Relaxed surfaces of IrCr5Ta6O24 (P2/m)

Miller indices refer to the conventional cell with roughly a = 9.2 Å, b = 9.2 Å, c = 4.6 Å, beta = 91.0°. A slab's termination, or an adsorbate's site, needn't be the most stable one. Unless it was free, the lattice is the bulk crystal's, which may come from another functional.

A (20-1) slab with NH3 added as an adsorbate (15 Cr, 3 H, 3 Ir, 1 N, 72 O and 18 Ta atoms, net moment 11 μB), relaxed in r2SCAN+U with the first 36 atoms held:
112
Lattice="9.2173 0 0 0 12.9666 0 0 0 24.0577" pbc="T T F"
O 6.141 3.247 6.238
O 9.215 3.23 6.242
O 3.094 3.279 6.23
O 6.125 9.688 6.244
O 3.062 9.72 6.251
O 9.214 9.738 6.251
Ir 9.214 -0.001 7.344
O 4.606 1.248 7.415
O 7.645 1.218 7.373
O 1.615 1.26 7.353
Ta 4.613 3.248 7.413
Ta 1.556 3.251 7.377
Ta 7.677 3.277 7.392
O 1.532 5.252 7.388
O 4.614 5.253 7.42
O 7.676 5.253 7.39
O 1.532 7.718 7.407
O 4.597 7.717 7.422
O 7.68 7.717 7.404
Ta 1.529 9.692 7.416
Ta 4.602 9.722 7.408
Ta 7.669 9.718 7.403
O 1.57 11.75 7.371
O 4.605 11.724 7.41
O 7.594 11.709 7.36
Cr 3.094 0.006 7.575
Cr 3.074 6.476 7.576
Cr 6.137 6.494 7.575
Cr 9.213 6.482 7.563
Cr 6.116 12.962 7.576
O 6.157 3.239 8.779
O 9.212 3.23 8.761
O 3.07 3.25 8.775
O 3.054 9.737 8.787
O 6.138 9.725 8.783
O 9.213 9.742 8.782
O 9.212 0.016 9.535
O 3.054 6.487 9.479
O 6.157 6.489 9.478
O 9.215 6.469 9.486
O 3.072 12.959 9.499
O 6.136 12.964 9.5
Ta 4.607 6.489 10.724
O 1.578 1.947 10.778
O 4.607 1.944 10.777
O 7.64 1.948 10.774
Cr 3.088 3.243 10.775
Cr 6.128 3.24 10.776
Ir 9.215 3.243 10.777
O 1.576 4.54 10.781
O 4.609 4.543 10.763
O 7.635 4.542 10.779
Ta 1.523 6.497 10.802
Ta 7.691 6.498 10.8
O 1.53 8.437 10.779
O 4.602 8.435 10.76
O 7.678 8.438 10.777
Cr 3.069 9.73 10.777
Cr 6.136 9.728 10.774
Cr 9.212 9.73 10.775
O 1.532 11.017 10.78
O 4.605 11.018 10.778
O 7.676 11.014 10.778
Ta 1.514 12.958 10.765
Ta 4.601 12.965 10.8
Ta 7.689 12.954 10.766
O 3.086 6.49 12.035
O 6.126 6.491 12.035
O 9.212 0.018 12.087
O 9.214 6.466 12.056
O 3.067 12.965 12.073
O 6.141 12.965 12.073
O 3.068 3.234 12.779
O 6.145 3.233 12.779
O 9.215 3.258 12.802
O 3.071 9.74 12.77
O 6.138 9.74 12.769
O 9.213 9.728 12.771
Cr 3.108 6.487 13.949
Cr 6.104 6.487 13.948
Cr 3.067 0.001 13.982
Cr 6.143 0.002 13.982
Cr 9.214 0.004 13.992
O 4.605 1.23 14.14
Ta 4.605 3.232 14.144
O 4.606 5.235 14.14
Ir 9.214 6.484 14.139
O 1.623 7.737 14.139
O 4.606 7.738 14.136
O 7.589 7.738 14.139
Ta 1.53 9.732 14.132
Ta 7.663 9.732 14.129
O 4.605 11.741 14.146
O 1.531 1.239 14.172
O 7.68 1.239 14.172
Ta 1.545 3.237 14.164
Ta 7.664 3.238 14.165
O 1.628 5.239 14.186
O 7.584 5.239 14.185
Ta 4.597 9.74 14.153
O 1.527 11.732 14.161
O 7.683 11.732 14.161
O 3.082 3.219 15.328
O 6.129 3.22 15.328
O 9.214 3.296 15.324
O 3.068 9.749 15.314
O 6.136 9.749 15.313
O 9.21 9.656 15.31
N 9.215 6.527 16.161
H 0.817 6.05 16.533
H 8.397 6.049 16.533
H 9.215 7.497 16.48

A (20-1) slab (15 Cr, 3 Ir, 72 O and 18 Ta atoms, net moment 13 μB), relaxed in r2SCAN+U with the first 36 atoms held:
108
Lattice="9.2173 0 0 0 12.9666 0 0 0 24.0577" pbc="T T F"
O 6.141 3.247 6.238
O 9.215 3.23 6.242
O 3.094 3.279 6.23
O 6.125 9.688 6.244
O 3.062 9.72 6.251
O 9.214 9.738 6.251
Ir 9.214 -0.001 7.344
O 4.606 1.248 7.415
O 7.645 1.218 7.373
O 1.615 1.26 7.353
Ta 4.613 3.248 7.413
Ta 1.556 3.251 7.377
Ta 7.677 3.277 7.392
O 1.532 5.252 7.388
O 4.614 5.253 7.42
O 7.676 5.253 7.39
O 1.532 7.718 7.407
O 4.597 7.717 7.422
O 7.68 7.717 7.404
Ta 1.529 9.692 7.416
Ta 4.602 9.722 7.408
Ta 7.669 9.718 7.403
O 1.57 11.75 7.371
O 4.605 11.724 7.41
O 7.594 11.709 7.36
Cr 3.094 0.006 7.575
Cr 3.074 6.476 7.576
Cr 6.137 6.494 7.575
Cr 9.213 6.482 7.563
Cr 6.116 12.962 7.576
O 6.157 3.239 8.779
O 9.212 3.23 8.761
O 3.07 3.25 8.775
O 3.054 9.737 8.787
O 6.138 9.725 8.783
O 9.213 9.742 8.782
O 9.212 0.016 9.534
O 3.066 6.485 9.483
O 6.144 6.487 9.483
O 9.214 6.469 9.467
O 3.071 12.96 9.498
O 6.137 12.965 9.498
O 1.575 1.948 10.776
O 4.606 1.945 10.777
O 7.642 1.948 10.773
Cr 3.086 3.245 10.777
Cr 6.129 3.242 10.778
Ir 9.215 3.242 10.777
O 1.57 4.537 10.78
O 4.608 4.541 10.773
O 7.641 4.538 10.779
Ta 1.519 6.5 10.791
Ta 4.607 6.488 10.754
Ta 7.694 6.501 10.791
O 1.53 8.437 10.774
O 4.602 8.434 10.77
O 7.678 8.437 10.773
Cr 3.069 9.727 10.779
Cr 6.136 9.725 10.776
Cr 9.212 9.727 10.778
O 1.531 11.016 10.781
O 4.605 11.018 10.782
O 7.677 11.014 10.779
Ta 1.514 12.954 10.765
Ta 4.601 12.965 10.798
Ta 7.688 12.95 10.766
O 9.214 6.469 12.021
O 3.066 0 12.069
O 6.142 -0.001 12.069
O 9.212 0.017 12.085
O 3.074 6.488 12.054
O 6.137 6.49 12.054
O 3.063 3.243 12.776
O 6.149 3.242 12.776
O 9.215 3.253 12.79
O 3.063 9.723 12.769
O 6.147 9.723 12.768
O 9.213 9.714 12.772
Cr 3.072 0 13.979
Cr 6.137 0.001 13.979
Cr 9.213 0.003 13.991
Cr 3.093 6.485 13.977
Cr 6.118 6.485 13.977
O 4.605 1.233 14.131
Ta 4.604 3.237 14.141
O 4.605 5.238 14.14
O 4.605 7.728 14.142
Ta 1.528 9.744 14.146
Ta 4.598 9.731 14.146
Ta 7.667 9.745 14.145
O 4.605 11.736 14.132
O 1.533 1.234 14.162
O 7.677 1.234 14.162
Ta 1.545 3.225 14.168
Ta 7.663 3.225 14.169
O 1.588 5.243 14.19
O 7.622 5.243 14.189
Ir 9.214 6.488 14.212
O 1.594 7.727 14.188
O 7.618 7.727 14.188
O 1.531 11.735 14.15
O 7.678 11.735 14.15
O 3.082 3.221 15.319
O 6.128 3.221 15.32
O 9.214 3.254 15.31
O 9.21 9.715 15.303
O 3.071 9.751 15.307
O 6.132 9.75 15.306
